Crystal record: Ni2SnSb (Pmmn)

The starting structure is a guess, made by putting other elements into another crystal's structure, and relaxing or resizing it with learned potentials.

The geometry is from r2SCAN (our DFT code, 500 eV cutoff) under symmetry constraints. Single-point runs followed with the hybrid HSE06 (our DFT code) and the hybrid HISS+SOC (our DFT code). Values from PBEsol (our DFT code) follow a separate relaxation.

Computing times, on virtual CPUs of a shared AMD EPYC server
Method | k-points | One run
r2SCAN (our DFT code) | 10×8×6 | 2.2 min on 1 CPU
r2SCAN (VASP) | 10×8×6 | not given
PBEsol (our DFT code) | 10×8×6 | 71 s on 1 CPU
MS1 (VASP) | 10×8×6 | not given
r2SCAN+rVV10 (VASP) | 10×8×6 | not given
HISS+SOC (our DFT code) | 10×8×6 | 11 min on 16 CPUs
HSE06 (our DFT code) | 10×8×6 | 60 s on 12 CPUs
PBEsol+DMFT (w2dynamics) | 10×8×6 | not given
One run is the wall time to compute the 8-atom cell from scratch, at fixed geometry with those k-points, plus any analysis of its bands, orbitals and charges, which differs between methods. DMFT's k-points and times are for primitive cells, which can have fewer atoms, and one run covers its bands and all the iterations of its loop.

The properties listed below are for a state with no moment on Ni. HSE06 tends to make a metal's bands too wide and its moments too large, so a GGA is often nearer to measurement. HISS+SOC tends to make a metal's bands too wide and its moments too large, so a GGA is often nearer to measurement. HISS is a doubly range-separated hybrid on PBE, with exact exchange only at middle range. The density of states is a broadened average over interpolated bands, and can be 20% or more from the value at the Fermi level itself.

The crystal is orthorhombic, Pmmn (No. 59, origin choice 1), with a = 3.947 Å, b = 5.051 Å, c = 6.821 Å. Its sites are Ni 4e (0, 0.251, 0.243); Sn 2a (0, 0, 0.580); Sb 2b (1/2, 0, 0.088).

Formation energy (eV/atom): r2SCAN gives −0.253, PBEsol gives −0.327
Volume per atom (Å³): r2SCAN gives 17.00, PBEsol gives 16.73
Bulk modulus (GPa): PBEsol gives 132
Density of states at E_F (states/eV per atom): r2SCAN gives 0.50, HSE06 gives 0.39, PBEsol gives 0.51, HISS+SOC gives 0.37
Shear modulus (GPa): PBEsol gives 59
Debye temperature from elasticity (K): PBEsol gives 335
Highest phonon at Γ (cm⁻¹): PBEsol gives 279

It has no band gap in r2SCAN. It has none in HISS+SOC or HSE06 either. The machine-learned potential SevenNet-0 disagrees on the shear modulus, giving 30 GPa. Dynamical mean-field theory (PBEsol+DMFT in w2dynamics; U = 8.5 eV and J = 0.93 eV on Ni d; a static U of 2 eV on Sb p) describes the paramagnet at 600 K. Such results depend on U and J, and some true Mott insulators stay metals. The paramagnet is a Fermi liquid. It has a mass enhancement of 1.2 and no large unscreened d moment.

At 0 K, PBEsol finds no imaginary vibration at the zone centre.